Relaxed structures: YAgSTe

Biaxial strain was applied to YAgSTe in the (001) plane. Positive strain is tensile. Indices refer to the conventional cell of the ordered crystal (Pmm2). The atoms and the rest of the lattice relaxed, so that the only stress is the imposed one.

YAgSTe (Pmm2), relaxed in PBEsol (GPAW):
{"group": "Pmm2", "cell": {"a": 4.323, "b": 5.026, "c": 4.495}, "sites": [["Ag", "1a", 0, 0, 0.5665], ["S", "1c", 0.5, 0, 0.2645], ["Te", "1b", 0, 0.5, 0.8747], ["Y", "1d", 0.5, 0.5, 0.4016]]}

YAgSTe (Pmm2), relaxed in LDA (CP2K):
{"group": "Pmm2", "cell": {"a": 4.269, "b": 4.977, "c": 4.476}, "sites": [["Ag", "1a", 0, 0, 0.5647], ["S", "1c", 0.5, 0, 0.2611], ["Te", "1b", 0, 0.5, 0.8776], ["Y", "1d", 0.5, 0.5, 0.4039]]}

YAgSTe (Pmm2), -2% biaxial strain in the (001) plane, relaxed in r2SCAN (VASP):
{"group": "Pmm2", "cell": {"a": 4.337, "b": 5.053, "c": 4.634}, "sites": [["Ag", "1a", 0, 0, 0.575], ["S", "1c", 0.5, 0, 0.2709], ["Te", "1b", 0, 0.5, 0.8664], ["Y", "1d", 0.5, 0.5, 0.395]]}

YAgSTe (Pmm2), -2% biaxial strain in the (001) plane, relaxed in PBEsol (GPAW):
{"group": "Pmm2", "cell": {"a": 4.236, "b": 4.926, "c": 4.593}, "sites": [["Ag", "1a", 0, 0, 0.5688], ["S", "1c", 0.5, 0, 0.2558], ["Te", "1b", 0, 0.5, 0.8757], ["Y", "1d", 0.5, 0.5, 0.407]]}

YAgSTe (Pmm2), -2% biaxial strain in the (001) plane, relaxed in LDA (CP2K):
{"group": "Pmm2", "cell": {"a": 4.184, "b": 4.877, "c": 4.575}, "sites": [["Ag", "1a", 0, 0, 0.566], ["S", "1c", 0.5, 0, 0.2533], ["Te", "1b", 0, 0.5, 0.8785], ["Y", "1d", 0.5, 0.5, 0.4094]]}

YAgSTe (Pmm2), -1% biaxial strain in the (001) plane, relaxed in r2SCAN (VASP):
{"group": "Pmm2", "cell": {"a": 4.381, "b": 5.105, "c": 4.586}, "sites": [["Ag", "1a", 0, 0, 0.5743], ["S", "1c", 0.5, 0, 0.276], ["Te", "1b", 0, 0.5, 0.8658], ["Y", "1d", 0.5, 0.5, 0.3911]]}

YAgSTe (Pmm2), -1% biaxial strain in the (001) plane, relaxed in PBEsol (GPAW):
{"group": "Pmm2", "cell": {"a": 4.279, "b": 4.976, "c": 4.543}, "sites": [["Ag", "1a", 0, 0, 0.5677], ["S", "1c", 0.5, 0, 0.26], ["Te", "1b", 0, 0.5, 0.8753], ["Y", "1d", 0.5, 0.5, 0.4043]]}

YAgSTe (Pmm2), -1% biaxial strain in the (001) plane, relaxed in LDA (CP2K):
{"group": "Pmm2", "cell": {"a": 4.227, "b": 4.927, "c": 4.524}, "sites": [["Ag", "1a", 0, 0, 0.5654], ["S", "1c", 0.5, 0, 0.2571], ["Te", "1b", 0, 0.5, 0.8781], ["Y", "1d", 0.5, 0.5, 0.4067]]}

YAgSTe (Pmm2), +1% biaxial strain in the (001) plane, relaxed in r2SCAN (VASP):
{"group": "Pmm2", "cell": {"a": 4.47, "b": 5.208, "c": 4.497}, "sites": [["Ag", "1a", 0, 0, 0.5723], ["S", "1c", 0.5, 0, 0.2871], ["Te", "1b", 0, 0.5, 0.8644], ["Y", "1d", 0.5, 0.5, 0.3835]]}

YAgSTe (Pmm2), +1% biaxial strain in the (001) plane, relaxed in PBEsol (GPAW):
{"group": "Pmm2", "cell": {"a": 4.366, "b": 5.076, "c": 4.45}, "sites": [["Ag", "1a", 0, 0, 0.5651], ["S", "1c", 0.5, 0, 0.2692], ["Te", "1b", 0, 0.5, 0.8741], ["Y", "1d", 0.5, 0.5, 0.3989]]}

YAgSTe (Pmm2), +1% biaxial strain in the (001) plane, relaxed in LDA (CP2K):
{"group": "Pmm2", "cell": {"a": 4.313, "b": 5.027, "c": 4.43}, "sites": [["Ag", "1a", 0, 0, 0.5638], ["S", "1c", 0.5, 0, 0.2655], ["Te", "1b", 0, 0.5, 0.8769], ["Y", "1d", 0.5, 0.5, 0.4012]]}

YAgSTe (Pmm2), +2% biaxial strain in the (001) plane, relaxed in r2SCAN (VASP):
{"group": "Pmm2", "cell": {"a": 4.514, "b": 5.259, "c": 4.456}, "sites": [["Ag", "1a", 0, 0, 0.5709], ["S", "1c", 0.5, 0, 0.293], ["Te", "1b", 0, 0.5, 0.8636], ["Y", "1d", 0.5, 0.5, 0.3798]]}

YAgSTe (Pmm2), +2% biaxial strain in the (001) plane, relaxed in PBEsol (GPAW):
{"group": "Pmm2", "cell": {"a": 4.409, "b": 5.127, "c": 4.406}, "sites": [["Ag", "1a", 0, 0, 0.5636], ["S", "1c", 0.5, 0, 0.2742], ["Te", "1b", 0, 0.5, 0.8734], ["Y", "1d", 0.5, 0.5, 0.3962]]}

YAgSTe (Pmm2), +2% biaxial strain in the (001) plane, relaxed in LDA (CP2K):
{"group": "Pmm2", "cell": {"a": 4.355, "b": 5.077, "c": 4.385}, "sites": [["Ag", "1a", 0, 0, 0.5627], ["S", "1c", 0.5, 0, 0.27], ["Te", "1b", 0, 0.5, 0.8761], ["Y", "1d", 0.5, 0.5, 0.3985]]}

YAgSTe (Pmm2), +2% biaxial strain in the (001) plane, other dimensions held, relaxed in r2SCAN (VASP):
{"group": "Pmm2", "cell": {"a": 4.514, "b": 5.259, "c": 4.54}, "sites": [["Ag", "1a", 0, 0, 0.5719], ["S", "1c", 0.5, 0, 0.2959], ["Te", "1b", 0, 0.5, 0.8601], ["Y", "1d", 0.5, 0.5, 0.3794]]}

YAgSTe (Pmm2), +2% biaxial strain in the (001) plane, other dimensions held, relaxed in PBEsol (GPAW):
{"group": "Pmm2", "cell": {"a": 4.409, "b": 5.127, "c": 4.495}, "sites": [["Ag", "1a", 0, 0, 0.5645], ["S", "1c", 0.5, 0, 0.2779], ["Te", "1b", 0, 0.5, 0.8693], ["Y", "1d", 0.5, 0.5, 0.3956]]}

YAgSTe (Pmm2), +2% biaxial strain in the (001) plane, other dimensions held, relaxed in LDA (CP2K):
{"group": "Pmm2", "cell": {"a": 4.355, "b": 5.077, "c": 4.475}, "sites": [["Ag", "1a", 0, 0, 0.5635], ["S", "1c", 0.5, 0, 0.2736], ["Te", "1b", 0, 0.5, 0.8722], ["Y", "1d", 0.5, 0.5, 0.3979]]}
